Relaxed surfaces of Ca2PdH4 (I4/mmm)

Miller indices refer to the conventional cell with roughly a = 3.5 Å, c = 13.8 Å. A slab's termination, or an adsorbate's site, needn't be the most stable one. Unless it was free, the lattice is the bulk crystal's, which may come from another functional.

A (103) slab (8 Ca, 16 H and 4 Pd atoms), relaxed in r2SCAN+rVV10:
28
Lattice="3.5249 0 0 -1.7624 8.6692 0 0 0 25.4189" pbc="T T F"
H 0 6.947 7.487
H 1.762 0.872 7.754
Ca 1.762 8.18 8.439
Ca 0 4.914 8.504
Pd 1.762 2.22 8.742
H 1.762 6.025 9.127
H 1.762 3.621 9.6
H 0 7.479 10.111
H 0 5.016 10.659
Pd 1.762 0.09 11.174
Ca 0 2.798 11.199
Ca 1.762 6.11 11.467
H 1.762 3.925 12.013
H 1.762 1.314 12.292
H 0 5.345 13.127
H 0 2.735 13.406
Ca 0 0.549 13.952
Ca 1.762 3.862 14.22
Pd 0 6.569 14.245
H 1.762 1.643 14.76
H 0 7.849 15.307
H 0 3.039 15.819
H 0 0.634 16.292
Pd 0 4.439 16.676
Ca 1.762 1.746 16.915
Ca 1.762 7.149 16.98
H 0 5.787 17.665
H 0 8.382 17.932

A (101) slab (8 Ca, 16 H and 4 Pd atoms), relaxed in r2SCAN+rVV10 with the first 10 atoms held:
28
Lattice="3.5249 0 0 -1.7624 7.0926 0 0 0 28.2659" pbc="T T F"
H 1.762 2.451 11.778
Ca 0 3.771 12.116
Ca 1.762 0.694 13.146
H 0 2.014 13.485
H 1.762 3.738 13.927
Pd 1.762 5.341 14.339
H 1.762 6.944 14.75
H 1.762 1.576 15.192
Ca 0 2.896 15.531
Ca 0 6.91 16.561
H 1.762 5.296 7.431
Pd 1.762 6.959 7.815
H 0 1.489 8.106
Ca 0 5.033 8.842
Ca 1.762 1.513 9.691
H 0 3.035 9.866
H 1.762 4.638 10.605
Pd 1.762 6.258 10.985
H 0 0.778 11.365
H 0 1.132 16.978
H 1.762 2.824 17.366
Pd 1.762 4.361 18.025
H 1.762 6.038 18.171
H 1.762 0.667 18.789
Ca 0 1.973 19.005
H 1.762 3.913 19.831
Ca 0 5.885 19.932
H 0 0.028 20.668

A (102) slab (14 Ca, 28 H and 7 Pd atoms), relaxed in r2SCAN+rVV10:
49
Lattice="3.5249 0 0 0 15.4433 0 0 0 25.9395" pbc="T T F"
H 0 14.709 6.346
Ca 1.762 13.956 7.264
H 0 10.366 7.687
H 0 7.853 8.08
Pd 0 11.829 8.471
Ca 1.762 9.236 8.72
H 0 13.393 9.002
H 1.762 15.249 9.231
H 1.762 2.34 9.256
Ca 0 6.11 9.514
H 1.762 7.346 9.896
Ca 0 1.11 10.142
Pd 1.762 3.69 10.24
H 0 9.011 10.542
Ca 1.762 13.212 10.62
H 1.762 5.142 11.001
H 0 14.548 11.112
Pd 0 10.52 11.245
H 0 6.724 11.609
H 1.762 0.783 11.926
H 0 12.002 11.998
Ca 1.762 7.978 12.137
Ca 0 4.687 12.625
H 1.762 13.661 12.748
Pd 1.762 2.09 12.97
H 1.762 5.963 13.191
Ca 0 14.936 13.315
Ca 1.762 11.645 13.802
H 0 7.621 13.942
H 1.762 3.397 14.013
H 0 12.899 14.331
Pd 0 9.103 14.695
H 0 5.076 14.827
H 1.762 14.481 14.939
Ca 1.762 6.411 15.32
H 0 10.612 15.398
Pd 1.762 0.49 15.7
Ca 0 3.07 15.798
H 1.762 12.277 16.043
Ca 0 13.513 16.425
H 1.762 1.84 16.683
H 1.762 4.374 16.709
H 0 6.23 16.938
Ca 1.762 10.387 17.219
Pd 0 7.795 17.469
H 0 11.771 17.859
H 0 9.257 18.252
Ca 1.762 5.667 18.676
H 0 4.914 19.593

A (110) slab (10 Ca, 20 H and 5 Pd atoms), relaxed in r2SCAN+rVV10:
35
Lattice="4.9849 0 0 -2.4924 6.8702 0 0 0 27.4822" pbc="T T F"
H 1.246 3.435 7.406
Ca 2.36 2.057 8.731
Ca 0.133 4.813 8.731
H -0.121 1.64 8.938
H 2.613 5.23 8.938
Pd 0 0 9.071
H -1.246 3.435 9.848
H 1.246 3.435 10.009
Pd 2.492 0 11.188
H 2.467 1.658 11.214
H 0.025 5.212 11.214
Ca -0.028 2.083 11.256
Ca 2.52 4.788 11.256
H -1.246 3.435 12.496
H 1.246 3.435 12.497
Pd 0 0 13.741
H -0.014 1.655 13.741
Ca 2.48 2.061 13.741
Ca 0.013 4.809 13.741
H 2.506 5.215 13.741
H -1.246 3.435 14.986
H 1.246 3.435 14.985
Ca -0.028 2.083 16.226
Ca 2.52 4.788 16.226
Pd 2.492 0 16.294
H 2.467 1.658 16.268
H 0.025 5.212 16.268
H 1.246 3.435 17.474
H -1.246 3.435 17.634
Pd 0 0 18.411
H -0.121 1.64 18.544
H 2.613 5.23 18.544
Ca 2.36 2.057 18.751
Ca 0.133 4.813 18.751
H 1.246 3.435 20.076

A (103) slab (12 Ca, 24 H and 6 Pd atoms), relaxed in r2SCAN+rVV10 with the first 14 atoms held:
42
Lattice="3.5249 0 0 -1.7624 8.6692 0 0 0 31.0057" pbc="T T F"
H 0 5.278 13.097
H 0 2.792 13.408
Ca 0 0.637 13.973
Pd 0 6.589 14.106
Ca 1.762 3.872 14.239
H 1.762 1.717 14.804
H 0 7.901 15.116
H 0 3.128 15.89
H 0 0.643 16.201
Ca 1.762 7.157 16.767
Pd 0 4.44 16.9
Ca 1.762 1.722 17.032
H 0 8.237 17.598
H 0 5.751 17.909
H 0 6.95 7.487
H 1.762 0.871 7.753
Ca 1.762 8.181 8.441
Ca 0 4.909 8.491
Pd 1.762 2.219 8.742
H 1.762 6.022 9.116
H 1.762 3.62 9.598
H 0 7.483 10.117
H 0 5.01 10.643
Pd 1.762 0.089 11.186
Ca 0 2.804 11.199
Ca 1.762 6.098 11.449
H 1.762 3.917 12.02
H 1.762 1.319 12.301
H 0 1.041 18.705
H 1.762 7.112 18.986
Ca 1.762 4.931 19.556
Pd 0 2.27 19.82
Ca 0 8.226 19.807
H 0 6.019 20.363
H 0 3.546 20.889
H 1.762 7.409 21.408
H 1.762 5.008 21.89
Pd 0 0.141 22.264
Ca 0 6.12 22.515
Ca 1.762 2.848 22.565
H 0 1.489 23.252
H 0 4.08 23.519
